Relaxed structures from a DFT study of anatase TiO2 with 1 Si for Ti in 8 formula units; (001) film at -2% biaxial strain

They can include metastable forms, forms that only their symmetry keeps from distorting, and reference structures, such as a clean host or a free molecule. Many lattices were held, and may come from another functional. Learned potentials proposed many of the starting structures, and made any amorphous part.

A crystal, started in the anatase structure (Ti7SiO16), relaxed in PBEsol while clamped as a (001) film:
{"group": "P-42m", "cell": {"a": 5.167, "c": 9.764}, "sites": [["O", "2g", 0, 0, 0.3151], ["O", "2h", 0.5, 0.5, 0.302], ["O", "4m", 0, 0.5, 0.207], ["O", "4n", 0.2402, 0.2402, 0.5348], ["O", "4n", 0.2482, 0.2482, 0.9497], ["Si", "1c", 0, 0, 0.5], ["Ti", "1b", 0.5, 0.5, 0.5], ["Ti", "2e", 0, 0.5, 0], ["Ti", "4n", 0.2481, 0.2481, 0.742]]}

A crystal, started in the anatase structure (Ti7SiO16), relaxed in r2SCAN+rVV10 while clamped as a (001) film:
{"group": "P-42m", "cell": {"a": 5.171, "c": 9.725}, "sites": [["O", "2g", 0, 0, 0.315], ["O", "2h", 0.5, 0.5, 0.3014], ["O", "4m", 0, 0.5, 0.2079], ["O", "4n", 0.2397, 0.2397, 0.5338], ["O", "4n", 0.2482, 0.2482, 0.9503], ["Si", "1c", 0, 0, 0.5], ["Ti", "1b", 0.5, 0.5, 0.5], ["Ti", "2e", 0, 0.5, 0], ["Ti", "4n", 0.2478, 0.2478, 0.7417]]}

A crystal, started in the anatase structure (Ti7SiO16), relaxed in LDA while clamped as a (001) film:
{"group": "P-42m", "cell": {"a": 5.129, "c": 9.686}, "sites": [["O", "2g", 0, 0, 0.3147], ["O", "2h", 0.5, 0.5, 0.3017], ["O", "4m", 0, 0.5, 0.207], ["O", "4n", 0.2403, 0.2403, 0.5346], ["O", "4n", 0.2482, 0.2482, 0.9498], ["Si", "1c", 0, 0, 0.5], ["Ti", "1b", 0.5, 0.5, 0.5], ["Ti", "2e", 0, 0.5, 0], ["Ti", "4n", 0.2482, 0.2482, 0.7422]]}

A crystal, started in the anatase structure (Ti7SiO16), relaxed in LDA while clamped as a (001) film:
{"group": "P2", "cell": {"a": 5.129, "b": 5.129, "c": 9.68, "beta": 91.33}, "sites": [["O", "2e", 0.0084, 0.9936, 0.6983], ["O", "2e", 0.0245, 0.4837, 0.7944], ["O", "2e", 0.2398, 0.7755, 0.9495], ["O", "2e", 0.2583, 0.2545, 0.4652], ["O", "2e", 0.2611, 0.7351, 0.5349], ["O", "2e", 0.2643, 0.2797, 0.0522], ["O", "2e", 0.4783, 0.9858, 0.2059], ["O", "2e", 0.4904, 0.4957, 0.3147], ["Si", "1d", 0.5, 0.4953, 0.5], ["Ti", "1a", 0, 0.5146, 0], ["Ti", "1b", 0, 0.9946, 0.5], ["Ti", "1c", 0.5, 0.0147, 0], ["Ti", "2e", 0.2418, 0.2472, 0.2574], ["Ti", "2e", 0.2618, 0.7434, 0.7428]]}
